Relaxed crystal structures

NdHo3S6 (P21/m), relaxed in r2SCAN:
{"group": "P2_1/m", "cell": {"a": 11.023, "b": 3.967, "c": 11.298, "beta": 108.78}, "sites": [["Nd", "2e", 0.0489, 0.25, 0.1947], ["Ho", "2e", 0.1615, 0.25, 0.5865], ["Ho", "2e", 0.4406, 0.25, 0.3325], ["Ho", "2e", 0.6802, 0.25, 0.0023], ["S", "2e", 0.118, 0.25, 0.9632], ["S", "2e", 0.3949, 0.25, 0.5589], ["S", "2e", 0.4777, 0.25, 0.1117], ["S", "2e", 0.7353, 0.25, 0.7724], ["S", "2e", 0.8034, 0.25, 0.2514], ["S", "2e", 0.9181, 0.25, 0.5939]]}

Ir2S3 (Pbcn), relaxed in r2SCAN:
{"group": "Pbcn", "cell": {"a": 8.502, "b": 6.027, "c": 6.167}, "sites": [["Ir", "8d", 0.1078, 0.2507, 0.0297], ["S", "8d", 0.1502, 0.3907, 0.3909], ["S", "4c", 0, 0.9548, 0.25]]}

RhIr3S6 (Pc), relaxed in r2SCAN:
{"group": "Pc", "cell": {"a": 8.508, "b": 6.022, "c": 6.166, "beta": 90.23}, "sites": [["Rh", "2a", 0.1075, 0.2519, 0.03], ["Ir", "2a", 0.3925, 0.2498, 0.5256], ["Ir", "2a", 0.8938, 0.2508, 0.4674], ["Ir", "2a", 0.6086, 0.2493, 0.9662], ["S", "2a", 0.1511, 0.3913, 0.391], ["S", "2a", 0.3509, 0.1091, 0.8859], ["S", "2a", 0.8496, 0.3902, 0.1053], ["S", "2a", 0.6515, 0.1095, 0.6048], ["S", "2a", 0.0011, 0.9534, 0.2494], ["S", "2a", 0.5005, 0.5454, 0.7458]]}

RhIr3S6 (R3), relaxed in r2SCAN:
{"group": "R3", "cell": {"a": 5.994, "c": 15.791}, "sites": [["Rh", "3a", 0, 0, 0.348], ["Ir", "3a", 0, 0, 0.1463], ["Ir", "3a", 0, 0, 0.6453], ["Ir", "3a", 0, 0, 0.8484], ["S", "9b", 0.2988, 0.0009, 0.247], ["S", "9b", 0.7021, -0.001, 0.7472]]}

PtIr3S6 (Pc), relaxed in r2SCAN:
{"group": "Pc", "cell": {"a": 8.527, "b": 6.083, "c": 6.222, "beta": 90.15}, "sites": [["Pt", "2a", 0.1075, 0.2518, 0.03], ["Ir", "2a", 0.3955, 0.2471, 0.5258], ["Ir", "2a", 0.8941, 0.2507, 0.4692], ["Ir", "2a", 0.6098, 0.2495, 0.9675], ["S", "2a", 0.1555, 0.3865, 0.3909], ["S", "2a", 0.3553, 0.1065, 0.8835], ["S", "2a", 0.8489, 0.3939, 0.109], ["S", "2a", 0.6533, 0.109, 0.606], ["S", "2a", 1.0005, 0.9524, 0.2483], ["S", "2a", 0.5016, 0.5452, 0.7471]]}

ScNb3S6 (P6322), relaxed in r2SCAN:
{"group": "P6_322", "cell": {"a": 5.809, "c": 12.968}, "sites": [["Sc", "2c", "1/3", "2/3", 0.25], ["Nb", "2a", 0, 0, 0], ["Nb", "4f", "1/3", "2/3", 0.9988], ["S", "12i", 0.332, 0.0003, 0.3788]]}

IrNb3S6 (P6322), relaxed in r2SCAN:
{"group": "P6_322", "cell": {"a": 5.788, "c": 11.943}, "sites": [["Ir", "2c", "1/3", "2/3", 0.25], ["Nb", "2a", 0, 0, 0], ["Nb", "4f", "1/3", "2/3", 0.9967], ["S", "12i", 0.3322, 0.001, 0.3683]]}

IrTa3S6 (P6322), relaxed in r2SCAN:
{"group": "P6_322", "cell": {"a": 5.754, "c": 11.977}, "sites": [["Ir", "2c", "1/3", "2/3", 0.25], ["Ta", "2a", 0, 0, 0], ["Ta", "4f", "1/3", "2/3", 0.9969], ["S", "12i", 0.3326, 0.0034, 0.3687]]}

IrTa3S6 (P63/mcm), no spin, relaxed in r2SCAN:
{"group": "P6_3/mcm", "cell": {"a": 5.753, "c": 12.032}, "sites": [["Ir", "2b", 0, 0, 0], ["Ta", "2a", 0, 0, 0.25], ["Ta", "4c", "1/3", "2/3", 0.25], ["S", "12k", 0.3361, 0, 0.1195]]}

RuTa3S6 (P6322), relaxed in r2SCAN:
{"group": "P6_322", "cell": {"a": 5.753, "c": 11.958}, "sites": [["Ru", "2c", "1/3", "2/3", 0.25], ["Ta", "2a", 0, 0, 0], ["Ta", "4f", "1/3", "2/3", 0.9972], ["S", "12i", 0.3324, -0.0002, 0.3691]]}

OsTa3S6 (P6322), relaxed in r2SCAN:
{"group": "P6_322", "cell": {"a": 5.752, "c": 11.915}, "sites": [["Os", "2c", "1/3", "2/3", 0.25], ["Ta", "2a", 0, 0, 0], ["Ta", "4f", "1/3", "2/3", 0.9976], ["S", "12i", 0.3327, 0.0007, 0.3682]]}

Ta3ReS6 (P6322), relaxed in r2SCAN:
{"group": "P6_322", "cell": {"a": 5.764, "c": 12.004}, "sites": [["Re", "2c", "1/3", "2/3", 0.25], ["Ta", "2a", 0, 0, 0], ["Ta", "4f", "1/3", "2/3", 0.9961], ["S", "12i", 0.3311, -0.0045, 0.37]]}

Ta3ReS6 (Pm), relaxed in r2SCAN:
{"group": "Pm", "cell": {"a": 6.211, "b": 3.274, "c": 8.805, "beta": 103.69}, "sites": [["Ta", "1a", 0.309, 0, 0.009], ["Ta", "1b", 0.6852, 0.5, 0.9922], ["Re", "1a", 0.123, 0, 0.6237], ["Ta", "1b", 0.8934, 0.5, 0.3835], ["S", "1a", 0.4987, 0, 0.7994], ["S", "1b", 0.4924, 0.5, 0.2033], ["S", "1a", 0.9663, 0, 0.164], ["S", "1b", 0.03, 0.5, 0.8433], ["S", "1a", 0.7348, 0, 0.5244], ["S", "1b", 0.2776, 0.5, 0.4916]]}

Ta3ReS6 (P6322), relaxed in r2SCAN:
{"group": "P6_322", "cell": {"a": 5.657, "c": 12.567}, "sites": [["Ta", "2c", "1/3", "2/3", 0.25], ["Re", "2a", 0, 0, 0], ["Ta", "4f", "1/3", "2/3", 0.9977], ["S", "12i", 0.3326, 0.0016, 0.3741]]}

Ta3ReS6 (P63/mcm), relaxed in r2SCAN:
{"group": "P6_3/mcm", "cell": {"a": 5.736, "c": 12.079}, "sites": [["Re", "2b", 0, 0, 0], ["Ta", "2a", 0, 0, 0.25], ["Ta", "4c", "1/3", "2/3", 0.25], ["S", "12k", 0.3325, 0, 0.1196]]}
